Relaxed structures from a DFT study of the 180° domain wall on (11-20) in wurtzite Al0.917Yb0.083N

They can include metastable forms and reference structures, such as a clean host or a free molecule. Learned potentials proposed many of the starting structures, and made any amorphous part.

The alloy with the wall at one place (Al110N120Yb10), relaxed in r2SCAN+rVV10:
240
Lattice="10.0491 0 0 0 10.9299 0 -0.0223 2.7868 23.7407" pbc="T T T"
N 0.444 10.146 0.629
Al 9.848 8.437 0.742
N 2.846 3.036 0.801
Al 4.747 3.016 0.842
Al 9.798 3.071 0.8
N 0.326 4.819 0.765
Al 2.251 4.81 0.828
N 2.916 8.469 0.795
Al 4.79 8.483 0.83
Al 2.321 10.248 0.767
N 5.31 10.271 0.839
N 7.87 2.957 0.858
Al 7.258 4.72 0.879
N 5.341 4.774 0.905
Al 7.222 10.299 0.899
N 7.945 8.604 1.056
N 0.454 7.427 2.146
Yb 9.828 0.334 2.331
Al 9.799 5.709 2.311
Al 2.302 7.519 2.309
N 5.331 7.535 2.345
N 2.798 0.296 2.361
Al 4.732 0.281 2.381
N 7.65 0.313 2.442
N 5.3 2.093 2.382
Al 7.2 2.117 2.402
Al 2.285 2.166 2.374
N 0.423 2.366 2.381
N 2.861 5.714 2.382
Al 4.751 5.721 2.38
N 7.879 5.756 2.367
Al 7.229 7.568 2.431
Al 4.748 3.029 3.929
N 7.876 3.038 3.931
N 5.369 4.805 3.892
Al 7.277 4.843 3.942
Al 4.733 8.432 3.912
N 2.848 3.034 3.972
Al 9.797 3.096 3.968
Al 2.239 4.845 3.961
N 0.329 4.905 3.969
N 2.778 8.442 3.96
Yb 9.851 8.42 3.954
N 7.68 8.498 3.997
Al 2.329 10.327 4.008
N 5.24 10.282 3.988
Al 7.161 10.305 3.998
N 0.48 10.416 4.146
Al 4.759 5.671 5.438
N 5.362 7.429 5.364
Al 2.244 2.129 5.535
N 5.364 2.126 5.453
Al 7.273 2.119 5.479
N 0.336 2.16 5.538
N 2.84 5.721 5.549
N 7.89 5.748 5.503
Al 7.24 7.532 5.523
N 7.881 11.243 5.502
Al 4.753 11.298 5.528
Al 9.78 5.708 5.585
Al 2.229 7.527 5.595
N 2.86 11.248 5.587
Al 9.789 11.282 5.59
N 0.358 7.445 5.766
N 5.443 4.725 6.886
Al 4.768 2.994 7.023
N 7.88 2.994 7.031
Al 7.313 4.805 7.038
N 2.848 3.034 7.11
Al 9.776 3 7.118
N 0.277 4.797 7.147
Al 2.182 4.826 7.112
N 7.797 8.523 7.088
Yb 4.815 8.58 7.095
Al 2.179 10.347 7.134
Al 7.324 10.403 7.107
N 5.458 10.616 7.108
N 2.65 8.514 7.153
Al 9.763 8.496 7.176
N 0.268 10.341 7.16
Al 7.267 2.157 8.598
N 7.805 5.767 8.645
N 0.365 2.102 8.674
Al 2.258 2.119 8.681
N 5.339 2.203 8.658
Yb 4.814 5.668 8.711
N 2.635 5.764 8.696
Al 9.761 5.752 8.704
Al 2.133 7.588 8.72
Al 7.333 7.603 8.697
N 2.853 11.235 8.698
Al 9.777 11.242 8.732
Al 4.776 11.314 8.7
N 7.87 11.264 8.718
N 0.235 7.584 8.75
N 5.482 7.657 8.867
N 7.991 3.167 9.986
Al 9.838 3.064 10.198
N 7.893 8.48 10.241
N 5.336 10.309 10.229
Al 7.263 10.257 10.231
N 2.775 3.04 10.282
Al 4.703 2.986 10.266
N 0.297 4.878 10.303
Al 2.181 4.864 10.298
Al 7.321 4.874 10.272
N 2.825 8.484 10.274
Al 4.744 8.523 10.307
Al 9.776 8.502 10.306
N 0.352 10.304 10.259
Al 2.245 10.306 10.254
N 5.437 4.701 10.532
N 5.258 1.944 11.659
Yb 7.406 2.113 11.742
N 5.345 7.618 11.847
Al 7.259 7.597 11.788
N 7.957 11.011 11.795
N 2.78 11.208 11.848
Al 4.693 11.153 11.795
Al 9.816 11.162 11.842
N 0.206 2.122 11.853
Al 2.178 2.104 11.874
N 2.83 5.763 11.861
Al 4.75 5.816 11.898
N 7.886 5.786 11.862
Al 9.781 5.785 11.877
N 0.354 7.583 11.857
Al 2.249 7.584 11.866
N 7.891 8.558 13.233
Al 7.277 10.286 13.349
Al 2.218 4.833 13.423
N 0.295 4.867 13.434
Al 7.272 4.915 13.448
N 5.369 5.083 13.443
N 2.856 8.506 13.416
Al 4.772 8.523 13.396
Al 9.799 8.52 13.375
N 0.325 10.298 13.408
Al 2.233 10.286 13.413
N 5.347 10.313 13.356
N 2.668 3.005 13.471
Yb 4.883 3.03 13.45
Al 9.771 3.08 13.475
N 7.794 3.133 13.596
N 4.952 7.591 15.043
N 9.974 7.609 15.039
Al 5.406 11.166 15.048
Al 2.857 2.071 15.145
N 9.851 2.101 15.103
Al 0.421 5.81 15.089
N 2.36 5.781 15.073
Al 5.418 5.786 15.126
Al 2.939 7.57 15.071
Yb 7.763 7.638 15.141
Al 0.389 11.246 15.053
N 2.287 11.236 15.054
N 7.356 11.21 15.063
Al 7.931 2.101 15.161
N 7.313 5.599 15.166
N 4.787 1.969 15.333
N 4.7 10.18 16.434
Al 0.405 3.062 16.625
N 2.284 3.067 16.631
Al 2.907 4.858 16.633
N 4.807 4.852 16.621
N 9.859 4.868 16.634
Al 0.442 8.504 16.606
N 2.316 8.486 16.615
Al 5.349 8.485 16.645
Al 2.858 10.3 16.575
N 9.9 10.313 16.611
N 7.338 3.019 16.71
Al 5.421 3.084 16.699
Al 7.955 4.817 16.686
Al 8.003 10.373 16.666
N 7.217 8.689 16.953
N 4.713 7.465 18.051
Yb 5.391 11.322 18.138
Al 2.868 2.215 18.228
N 9.915 2.177 18.212
N 2.296 5.744 18.212
Al 5.411 5.745 18.191
Al 0.402 5.768 18.212
N 7.346 5.817 18.225
Al 2.854 7.557 18.181
N 9.902 7.597 18.189
Al 0.421 11.273 18.183
N 2.359 11.275 18.172
N 7.584 11.31 18.205
Al 8.014 2.184 18.261
N 4.735 2.42 18.289
Al 7.999 7.633 18.295
Al 0.411 3.081 19.781
N 2.302 3.082 19.81
N 7.347 3.122 19.778
Al 5.428 3.154 19.834
Al 2.915 4.887 19.797
N 4.835 4.949 19.831
Al 7.944 4.901 19.788
N 9.852 4.888 19.788
Al 0.41 8.501 19.789
N 2.35 8.489 19.79
Yb 5.403 8.459 19.836
Al 2.814 10.361 19.801
Al 8.072 10.381 19.753
N 9.981 10.356 19.778
N 7.599 8.54 19.894
N 4.66 10.437 19.92
N 7.26 11.406 21.105
Al 5.386 11.352 21.326
Al 7.938 13.131 21.324
N 9.848 13.085 21.319
Al 5.443 5.746 21.447
N 7.359 5.746 21.373
Al 0.416 5.755 21.379
N 2.3 5.761 21.372
Al 8.035 7.522 21.418
Al 2.859 7.565 21.413
N 9.932 7.568 21.381
Al 0.428 11.283 21.37
N 2.326 11.297 21.392
Al 2.928 13.105 21.354
N 4.822 13.139 21.383
N 4.712 7.449 21.59
Al 0.452 3.056 22.843
N 9.878 10.316 22.845
N 7.348 3.03 22.939
N 2.373 3.095 22.887
Al 5.417 3.069 22.939
Al 7.937 4.817 22.933
N 9.864 4.831 22.928
Al 2.935 4.863 22.907
N 7.282 8.247 22.932
Al 0.429 8.566 22.894
N 2.354 8.566 22.93
Al 2.961 10.33 22.89
N 4.997 10.319 22.922
Yb 7.662 10.331 22.923
N 4.862 4.831 22.967
Al 5.376 8.419 22.993
